Relaxed structures: I4/mcm TiSb2(101) on R-3m RbLaS2(10-14)

4 cells of TiSb2(101) on 3 of RbLaS2(10-14), with [10-1] along [20-2-1]; the film is strained by +2.8% and −3.5% in the plane and +0.2% along its normal. The learned potential PET-MAD placed the film on the substrate, for up to three pairs of terminations. DFT then relaxed up to 6 Å on each side of the interface, with the rest of the substrate held and the rest of the film rigid, and the same atoms of each slab alone.

The interface (18 La, 18 Rb, 36 S, 48 Sb and 24 Ti atoms), relaxed in r2SCAN+rVV10:
144
Lattice="0 9.0807 0 -12.8858 0 0 0 0 43.2" pbc="T T F"
S -12.884 1.538 6.534
S -8.589 1.538 6.534
S -4.293 1.538 6.534
Rb -10.734 7.984 6.551
Rb -6.439 7.984 6.551
Rb -2.144 7.984 6.551
La -10.739 3.347 6.833
La -6.444 3.347 6.833
La -2.149 3.347 6.833
S -8.59 5.352 6.881
S -4.294 5.352 6.881
S 0.001 5.352 6.881
S -10.739 3.536 9.622
S -6.444 3.536 9.622
S -2.148 3.536 9.622
Rb -8.59 0.945 9.783
Rb -4.295 0.945 9.783
Rb 0.001 0.945 9.783
La -8.592 5.535 9.75
La -4.297 5.535 9.75
La -0.002 5.535 9.75
S -10.741 7.466 9.954
S -6.446 7.466 9.954
S -2.151 7.466 9.954
S -8.591 5.57 12.673
S -4.295 5.57 12.673
S 0 5.57 12.673
Rb -10.738 2.986 12.878
Rb -6.443 2.986 12.878
Rb -2.148 2.986 12.878
La -10.738 7.526 12.878
La -6.443 7.526 12.878
La -2.148 7.526 12.878
S -8.591 0.402 13.082
S -4.295 0.402 13.082
S 0 0.402 13.082
S -10.738 7.601 15.789
S -6.443 7.601 15.789
S -2.148 7.601 15.789
La -8.591 0.477 15.994
La -4.295 0.477 15.994
La 0 0.477 15.994
Rb -8.591 5.017 15.994
Rb -4.295 5.017 15.994
Rb 0 5.017 15.994
S -10.738 2.433 16.198
S -6.443 2.433 16.198
S -2.148 2.433 16.198
S -8.591 0.542 18.862
S -4.312 0.562 18.889
S -0.014 0.562 18.905
Rb -2.168 7.008 19.022
La -10.71 2.522 19.132
La -2.171 2.453 19.076
La -6.479 2.579 19.086
S -0.03 4.395 19.248
Rb -6.397 7.046 19.176
Rb -10.8 7.056 19.173
S -4.271 4.416 19.341
S -8.62 4.575 19.448
S -6.555 2.575 21.863
S -10.671 2.565 21.986
Rb -8.488 9.007 22.004
Rb -4.456 0.004 22.117
La -0.097 4.49 22.11
S -2.181 6.331 22.105
Rb -0.046 8.994 22.162
La -4.261 4.454 22.283
La -8.63 4.5 22.405
S -2.199 2.392 22.48
S -10.968 6.42 22.646
S -6.299 6.46 22.855
Ti -2.012 2.027 25.059
Sb -6.145 3.647 25.075
Ti -11.476 6.45 25.121
Sb -2.976 8.31 25.083
Sb -12.61 3.761 25.195
Ti -5.364 6.467 25.177
Sb -9.508 8.485 25.188
Ti -8.439 1.927 25.5
Sb -3.117 4.761 25.613
Sb -6.319 0.145 25.656
Sb -12.746 0.247 25.689
Sb -9.45 4.685 25.762
Sb -1.058 6.558 26.664
Sb -4.302 1.949 26.808
Sb -10.774 1.933 27.001
Sb -7.519 6.458 26.962
Ti -8.429 0.148 27.644
Ti -2.017 0.179 27.567
Ti -11.671 4.703 27.601
Ti -5.238 4.701 27.576
Sb -1.049 2.896 27.921
Sb -10.681 7.418 27.937
Sb -4.225 7.448 27.879
Sb -7.447 2.894 27.978
Sb -9.422 4.422 29.346
Sb -2.989 4.453 29.284
Sb -12.649 8.967 29.305
Sb -6.174 8.962 29.322
Ti -11.661 2.651 29.686
Ti -5.191 2.652 29.675
Ti -8.419 7.186 29.688
Ti -1.974 7.186 29.652
Sb -9.399 0.906 30.121
Sb -2.956 0.906 30.121
Sb -12.62 5.447 30.121
Sb -6.177 5.447 30.121
Sb -7.428 2.498 31.461
Sb -0.985 2.498 31.461
Sb -10.65 7.038 31.461
Sb -4.207 7.038 31.461
Ti -11.645 0.704 31.913
Ti -5.202 0.704 31.913
Ti -8.424 5.245 31.913
Ti -1.98 5.245 31.913
Sb -10.663 3.465 32.312
Sb -4.22 3.465 32.312
Sb -7.442 8.005 32.312
Sb -0.999 8.005 32.312
Sb -9.418 0.472 33.626
Sb -2.975 0.472 33.626
Sb -12.639 5.013 33.626
Sb -6.197 5.013 33.626
Ti -8.4 3.189 34.037
Ti -1.957 3.189 34.037
Ti -11.621 7.729 34.037
Ti -5.178 7.729 34.037
Sb -12.543 1.393 34.684
Sb -6.1 1.393 34.684
Sb -9.322 5.934 34.684
Sb -2.879 5.934 34.684
Sb -10.57 3.183 36.027
Sb -4.127 3.183 36.027
Sb -7.348 7.723 36.027
Sb -0.906 7.723 36.027
Ti -8.524 1.323 36.156
Ti -2.081 1.323 36.156
Ti -11.745 5.864 36.156
Ti -5.302 5.864 36.156
Sb -7.336 3.784 36.69
Sb -0.893 3.784 36.69
Sb -10.557 8.324 36.69
Sb -4.114 8.324 36.69

The strained slab of I4/mcm TiSb2(101) alone (48 Sb and 24 Ti atoms), relaxed in r2SCAN+rVV10:
72
Lattice="0 9.0807 0 -12.8858 0 0 0 0 25.6" pbc="T T F"
Sb -12.713 4.114 6.866
Sb -6.268 4.12 6.858
Sb -9.49 8.658 6.864
Sb -3.047 8.656 6.86
Ti -8.304 1.995 7.457
Ti -1.865 1.992 7.456
Ti -11.529 6.533 7.457
Ti -5.084 6.535 7.457
Sb -12.744 0.107 7.607
Sb -6.299 0.11 7.608
Sb -3.082 4.646 7.606
Sb -9.519 4.652 7.609
Sb -10.732 1.899 8.892
Sb -4.29 1.896 8.899
Sb -7.511 6.438 8.896
Sb -1.068 6.437 8.895
Ti -8.485 0.092 9.572
Ti -2.043 0.091 9.572
Ti -11.706 4.632 9.573
Ti -5.265 4.631 9.572
Sb -7.446 2.808 9.997
Sb -1.004 2.808 9.997
Sb -10.668 7.349 9.997
Sb -4.225 7.348 9.997
Sb -9.418 4.388 11.302
Sb -2.975 4.387 11.301
Sb -12.639 8.928 11.301
Sb -6.197 8.928 11.302
Ti -11.644 2.598 11.71
Ti -5.201 2.599 11.711
Ti -8.423 7.139 11.711
Ti -1.98 7.139 11.71
Sb -9.409 0.85 12.141
Sb -2.966 0.85 12.141
Sb -12.63 5.391 12.141
Sb -6.187 5.391 12.141
Sb -7.438 2.442 13.481
Sb -0.995 2.442 13.481
Sb -10.659 6.982 13.481
Sb -4.217 6.982 13.481
Ti -11.655 0.649 13.932
Ti -5.212 0.649 13.932
Ti -8.433 5.189 13.932
Ti -1.99 5.189 13.932
Sb -10.673 3.409 14.332
Sb -4.23 3.409 14.332
Sb -7.451 7.949 14.332
Sb -1.008 7.949 14.332
Sb -9.428 0.416 15.645
Sb -2.985 0.416 15.645
Sb -12.649 4.957 15.645
Sb -6.206 4.957 15.645
Ti -8.409 3.133 16.057
Ti -1.967 3.133 16.057
Ti -11.631 7.673 16.057
Ti -5.188 7.673 16.057
Sb -12.553 1.338 16.704
Sb -6.11 1.338 16.704
Sb -9.331 5.878 16.704
Sb -2.888 5.878 16.704
Sb -10.58 3.127 18.046
Sb -4.137 3.127 18.046
Sb -7.358 7.667 18.046
Sb -0.915 7.667 18.046
Ti -8.533 1.267 18.176
Ti -2.09 1.267 18.176
Ti -11.755 5.808 18.176
Ti -5.312 5.808 18.176
Sb -7.346 3.728 18.71
Sb -0.903 3.728 18.71
Sb -10.567 8.268 18.71
Sb -4.124 8.268 18.71
